Relaxed point defects in Sc7PI12 (R-3)

Each is one defect in a periodic cell, named by the atoms that it adds and removes. Nearby atoms may have rearranged, and its site needn't be the most stable one. Unless it was free, the lattice is the bulk crystal's, which may come from another functional.

P in place of one I atom (I35P4Sc21, charge -1, atomic moments summing to 0.6 μB), loosely relaxed in r2SCAN+rVV10:
60
Lattice="0 0 -9.9326 7.4171 -12.8467 0 -7.4171 -12.8467 0" pbc="T T T"
Sc -1.779 -18.633 -9.762
Sc -0.549 -15.162 -9.754
Sc -7.41 -12.854 -9.844
Sc 1.906 -17.665 -9.718
P -3.92 -18.257 -8.505
I -1.095 -21.183 -8.276
I 2.895 -20.035 -8.306
P -0.171 -17.197 -8.348
I 3.956 -16.099 -8.26
I -2.949 -14.192 -8.306
I 1.048 -13.188 -8.294
I 5.079 -12.178 -8.297
I -5.645 -11.164 -8.305
I 0.561 -2.365 -8.291
I -1.652 -10.131 -8.207
I 2.329 -9.217 -8.176
I -0.478 -6.221 -8.181
Sc -2.422 -16.831 -7.137
Sc 1.387 -15.766 -6.952
Sc 0.462 -19.156 -6.928
Sc -0.487 -23.696 -6.412
Sc 5.932 -14.26 -6.388
Sc -5.446 -13.407 -6.408
Sc 0.059 -8.517 -6.387
P 0.001 -25.687 -4.991
I 1.14 -21.718 -5.006
I -1.745 -18.817 -5
I 2.23 -17.799 -4.98
I -4.589 -15.817 -5.039
I -0.678 -14.914 -5.049
I 3.396 -13.86 -4.995
I -3.4 -11.846 -4.954
I 0.594 -10.928 -4.91
I 4.557 -9.89 -4.944
I -2.307 -7.838 -4.902
I 1.83 -6.805 -4.937
I -1.17 -3.957 -4.935
Sc 5.437 -12.279 -3.589
Sc -5.916 -11.415 -3.612
Sc 0.486 -1.994 -3.585
Sc -0.063 -17.136 -3.236
Sc 1.974 -9.088 -3.08
Sc -1.332 -9.844 -2.97
Sc -0.421 -6.54 -3.048
I -0.53 -23.403 -1.655
I 0.559 -19.485 -1.664
I -2.389 -16.417 -1.743
I 1.707 -15.421 -1.707
I -5.132 -13.48 -1.661
I 2.926 -11.481 -1.65
I -3.922 -9.541 -1.653
I 4.113 -7.608 -1.703
I 1.138 -4.495 -1.683
I 5.695 -14.478 -1.635
I -1.109 -12.467 -1.607
I -2.837 -5.542 -1.597
P 0.187 -8.387 -1.496
Sc 0.552 -10.503 -0.229
Sc -1.903 -7.92 -0.223
Sc 1.868 -6.855 -0.026

I in place of one Sc atom (I37P3Sc20, charge +2), loosely relaxed in r2SCAN+rVV10:
60
Lattice="0 0 -9.9326 7.4171 -12.8467 0 -7.4171 -12.8467 0" pbc="T T T"
Sc -1.472 -18.613 -9.618
Sc 2.015 -17.673 -9.608
Sc -0.561 -15.12 -9.618
I -1.098 -21.165 -8.255
I 2.918 -20.077 -8.283
I -4.007 -18.192 -8.303
I 4.036 -16.068 -8.251
I -2.961 -14.175 -8.267
I 1.08 -13.149 -8.289
P -0.008 -17.133 -8.193
I 5.175 -12.171 -8.165
I -5.696 -11.246 -8.164
I -1.727 -10.228 -8.243
I 2.308 -9.226 -8.234
I -0.581 -6.23 -8.234
I 0.526 -2.281 -8.153
Sc 0.529 -19.196 -6.824
Sc -2.064 -16.562 -6.827
Sc 1.509 -15.652 -6.818
Sc 0.002 -8.562 -6.611
Sc -0.474 -23.542 -6.436
Sc 5.798 -14.341 -6.423
Sc -5.321 -13.493 -6.404
I 1.29 -21.693 -5.088
I -4.596 -15.981 -5.107
I 3.315 -13.763 -5.071
I -3.436 -11.667 -5.026
I 4.44 -9.992 -4.995
I -1.012 -3.998 -4.986
I -1.705 -18.844 -4.938
I 2.325 -17.76 -4.93
I -0.635 -14.803 -4.929
P 7.411 -12.847 -4.886
I 0.542 -10.883 -4.938
I -2.273 -7.869 -4.932
I 1.731 -6.94 -4.931
Sc -0.007 -17.135 -3.332
Sc 5.429 -12.226 -3.158
Sc -5.847 -11.405 -3.182
Sc 0.429 -2.058 -3.16
Sc -1.516 -10.016 -3.029
Sc 2.025 -9.163 -3.034
Sc -0.494 -6.509 -3.026
I -0.68 -22.655 -2.155
I -4.428 -13.769 -2.212
I 5.119 -14.954 -2.102
I 0.645 -19.357 -1.604
I -2.263 -16.575 -1.614
I 1.597 -15.469 -1.597
I -1.02 -12.522 -1.603
I 2.945 -11.531 -1.579
I -4.04 -9.632 -1.571
P 0.005 -8.561 -1.639
I 3.934 -7.467 -1.616
I -2.922 -5.706 -1.617
I 1.083 -4.518 -1.558
I -7.384 -12.841 -1.114
Sc 0.516 -10.564 -0.192
Sc -1.988 -8.003 -0.191
Sc 1.476 -7.115 -0.198

I in place of one Sc atom (I37P3Sc20, charge -2, atomic moments summing to 1.3 μB), loosely relaxed in r2SCAN+rVV10:
60
Lattice="0 0 -9.9326 7.4171 -12.8467 0 -7.4171 -12.8467 0" pbc="T T T"
Sc -1.426 -18.591 -9.602
Sc 1.985 -17.637 -9.605
Sc -0.547 -15.16 -9.602
I -1.07 -21.13 -8.252
I 2.918 -20.055 -8.298
I -3.984 -18.192 -8.297
I 4.005 -16.052 -8.261
I -2.932 -14.209 -8.253
I 1.077 -13.142 -8.305
I -1.745 -10.268 -8.261
I 2.341 -9.223 -8.263
I -0.6 -6.206 -8.263
P 0.007 -17.129 -8.185
I 5.147 -12.155 -8.179
I -5.699 -11.236 -8.162
I 0.538 -2.311 -8.169
Sc 0.531 -19.146 -6.814
Sc -1.998 -16.581 -6.812
Sc 1.487 -15.664 -6.813
Sc -0.004 -8.566 -6.706
Sc -0.49 -23.686 -6.356
Sc 5.911 -14.253 -6.362
Sc -5.446 -13.46 -6.353
I 1.239 -21.68 -5.086
I -4.559 -15.95 -5.096
I 3.301 -13.759 -5.109
I -3.444 -11.692 -4.986
I 0.536 -10.872 -4.965
I 4.418 -9.968 -4.982
I -2.276 -7.88 -4.964
I 1.723 -6.938 -4.97
I -0.969 -4.038 -4.996
I -1.714 -18.858 -4.921
I 2.365 -17.756 -4.921
I -0.632 -14.775 -4.92
P 7.412 -12.846 -4.855
Sc 0.009 -17.129 -3.365
Sc 0.486 -1.969 -3.275
Sc 5.492 -12.228 -3.248
Sc -5.952 -11.486 -3.25
Sc -1.514 -10.002 -3.033
Sc 1.988 -9.14 -3.037
Sc -0.495 -6.534 -3.037
I 5.112 -14.988 -2.187
I -0.714 -22.608 -2.139
I -4.383 -13.781 -2.143
P -0.009 -8.56 -1.662
I 0.664 -19.354 -1.62
I -2.246 -16.588 -1.62
I 1.601 -15.443 -1.62
I -1.004 -12.509 -1.622
I 2.94 -11.491 -1.607
I -4.021 -9.646 -1.598
I 3.914 -7.453 -1.631
I -2.916 -5.718 -1.62
I 1.075 -4.545 -1.599
I 0.006 -0.012 -1.099
Sc 0.514 -10.518 -0.213
Sc -1.958 -8.036 -0.21
Sc 1.433 -7.135 -0.218

I in place of one Sc atom (I37P3Sc20, charge -1, atomic moments summing to 2 μB), relaxed in r2SCAN+rVV10:
60
Lattice="0 0 -9.9326 7.4171 -12.8467 0 -7.4171 -12.8467 0" pbc="T T T"
Sc -1.438 -18.593 -9.609
Sc 1.983 -17.645 -9.609
Sc -0.549 -15.152 -9.607
I -1.065 -21.14 -8.254
I 2.915 -20.056 -8.296
I -3.992 -18.191 -8.296
I 4.005 -16.045 -8.259
I -2.946 -14.205 -8.258
I 1.08 -13.144 -8.297
I -1.741 -10.258 -8.253
I -0.595 -6.207 -8.251
P -0.001 -17.13 -8.194
I 5.147 -12.154 -8.171
I -5.689 -11.225 -8.175
I 2.341 -9.229 -8.25
I 0.535 -2.308 -8.17
Sc 0.526 -19.14 -6.815
Sc -2.004 -16.581 -6.813
Sc 1.477 -15.671 -6.812
Sc 0.002 -8.564 -6.697
Sc -0.473 -23.653 -6.389
Sc 5.885 -14.276 -6.389
Sc -5.413 -13.453 -6.389
I 1.252 -21.685 -5.091
I -4.574 -15.941 -5.106
I 3.314 -13.763 -5.104
I -3.447 -11.686 -4.99
I 0.546 -10.868 -4.961
I 4.432 -9.986 -4.991
I -2.266 -7.88 -4.958
I 1.722 -6.936 -4.961
I -0.984 -4.013 -4.986
I -1.727 -18.863 -4.929
I 2.365 -17.762 -4.929
I -0.637 -14.766 -4.93
P -0.001 -0.001 -4.868
Sc 0 -17.13 -3.396
Sc 5.481 -12.25 -3.222
Sc -5.929 -11.467 -3.225
Sc 0.452 -1.978 -3.227
Sc -1.5 -10.003 -3.027
Sc 2 -9.142 -3.03
Sc -0.494 -6.537 -3.025
I 5.108 -14.991 -2.155
I -4.398 -13.772 -2.172
I -0.705 -22.627 -2.145
I 0.652 -19.352 -1.63
I -2.249 -16.582 -1.629
I 1.596 -15.455 -1.628
I -1.015 -12.512 -1.622
I 2.948 -11.5 -1.606
I -4.019 -9.647 -1.602
P 0.003 -8.561 -1.646
I 3.928 -7.462 -1.629
I -2.917 -5.714 -1.624
I 1.075 -4.539 -1.599
I -7.412 -12.851 -1.088
Sc 0.517 -10.533 -0.206
Sc -1.96 -8.025 -0.204
Sc 1.451 -7.133 -0.204

I in place of one Sc atom (I37P3Sc20, charge -3, atomic moments summing to 0.7 μB), loosely relaxed in r2SCAN+rVV10:
60
Lattice="0 0 -9.9326 7.4171 -12.8467 0 -7.4171 -12.8467 0" pbc="T T T"
Sc -1.417 -18.578 -9.602
Sc 1.966 -17.632 -9.603
Sc -0.547 -15.178 -9.606
I 2.926 -20.049 -8.288
I -3.99 -18.204 -8.289
I -2.936 -14.207 -8.254
I 1.072 -13.138 -8.294
I -1.743 -10.275 -8.265
I 2.352 -9.228 -8.265
I -0.601 -6.197 -8.265
I -1.062 -21.129 -8.244
P 0.002 -17.128 -8.183
I 4.001 -16.047 -8.247
I -5.681 -11.223 -8.156
I 0.527 -2.297 -8.152
I 5.159 -12.153 -8.144
Sc 0.524 -19.122 -6.803
Sc -1.991 -16.584 -6.814
Sc 1.475 -15.675 -6.815
Sc 0.001 -8.564 -6.703
Sc -0.455 -23.689 -6.341
Sc 5.912 -14.258 -6.339
Sc -5.446 -13.432 -6.347
I 1.262 -21.676 -5.1
I -4.566 -15.944 -5.112
I 3.314 -13.763 -5.083
I -3.427 -11.668 -5.004
I 0.558 -10.882 -4.964
I 4.403 -9.99 -5.008
I -2.283 -7.878 -4.961
I 1.725 -6.917 -4.963
I -0.982 -4.04 -4.992
I -1.734 -18.854 -4.928
I 2.363 -17.756 -4.923
I -0.632 -14.771 -4.929
P -0.001 -0.003 -4.857
Sc -0.003 -17.131 -3.35
Sc 5.49 -12.276 -3.268
Sc -5.946 -11.468 -3.305
Sc 0.438 -1.963 -3.278
Sc -1.495 -9.999 -3.041
Sc 1.993 -9.137 -3.041
Sc -0.496 -6.539 -3.035
I -4.392 -13.772 -2.161
I -0.717 -22.617 -2.146
I 5.098 -15.009 -2.137
P 0 -8.56 -1.663
I 0.657 -19.379 -1.611
I -2.276 -16.576 -1.612
I 1.613 -15.438 -1.608
I -1.016 -12.509 -1.629
I 2.94 -11.486 -1.606
I -4.003 -9.648 -1.616
I 3.925 -7.463 -1.64
I -2.922 -5.731 -1.633
I 1.075 -4.552 -1.605
I -0.002 -0.009 -1.124
Sc 0.516 -10.517 -0.218
Sc -1.948 -8.038 -0.21
Sc 1.438 -7.139 -0.217

I in place of one P atom (I37P2Sc21, charge +1, atomic moments summing to 0.7 μB), relaxed in r2SCAN+rVV10:
60
Lattice="0 0 -9.9326 7.4171 -12.8467 0 -7.4171 -12.8467 0" pbc="T T T"
Sc -1.492 -18.539 -9.707
Sc 1.963 -17.709 -9.711
Sc -0.479 -15.133 -9.708
I -1.132 -21.104 -8.265
I 2.891 -20.083 -8.314
I -4.009 -18.154 -8.308
P -0.001 -17.128 -8.299
I 4.007 -16.118 -8.268
I -2.884 -14.169 -8.27
I 1.117 -13.148 -8.314
I 5.084 -12.159 -8.279
I -5.655 -11.155 -8.298
I -1.739 -10.227 -8.253
I 2.306 -9.243 -8.254
I -0.567 -6.229 -8.255
I 0.561 -2.368 -8.287
Sc 0.508 -19.113 -6.89
Sc -1.972 -16.58 -6.885
Sc 1.467 -15.696 -6.888
Sc 0 -8.564 -6.619
Sc -0.524 -23.485 -6.501
Sc 5.764 -14.422 -6.492
Sc -5.25 -13.472 -6.524
I 1.154 -21.682 -4.997
I -1.72 -18.802 -4.969
I 2.302 -17.785 -4.968
I -4.527 -15.834 -5
I -0.585 -14.808 -4.97
I 3.368 -13.852 -4.991
I 0.583 -10.885 -4.965
I -2.306 -7.909 -4.966
I 1.718 -6.892 -4.964
I 0 -0.001 -4.979
I -3.371 -11.843 -4.944
I 4.526 -9.863 -4.934
I -1.157 -4.01 -4.939
Sc 5.26 -12.225 -3.415
Sc -5.775 -11.278 -3.447
Sc 0.519 -2.199 -3.437
Sc -0.002 -17.13 -3.314
Sc -1.469 -9.998 -3.045
Sc 1.97 -9.113 -3.048
Sc -0.511 -6.58 -3.043
I -0.567 -23.321 -1.655
I 0.564 -19.464 -1.68
I -2.309 -16.449 -1.682
I 1.736 -15.468 -1.681
I -5.085 -13.534 -1.658
I 2.887 -11.524 -1.666
I -4.01 -9.578 -1.666
I 1.127 -4.587 -1.668
I 5.647 -14.54 -1.644
I -1.119 -12.548 -1.62
P -0.001 -8.566 -1.634
I 4.009 -7.538 -1.626
I -2.9 -5.616 -1.622
Sc 0.478 -10.561 -0.228
Sc -1.967 -7.986 -0.223
Sc 1.49 -7.152 -0.228
Sc 7.413 -12.846 -0.011
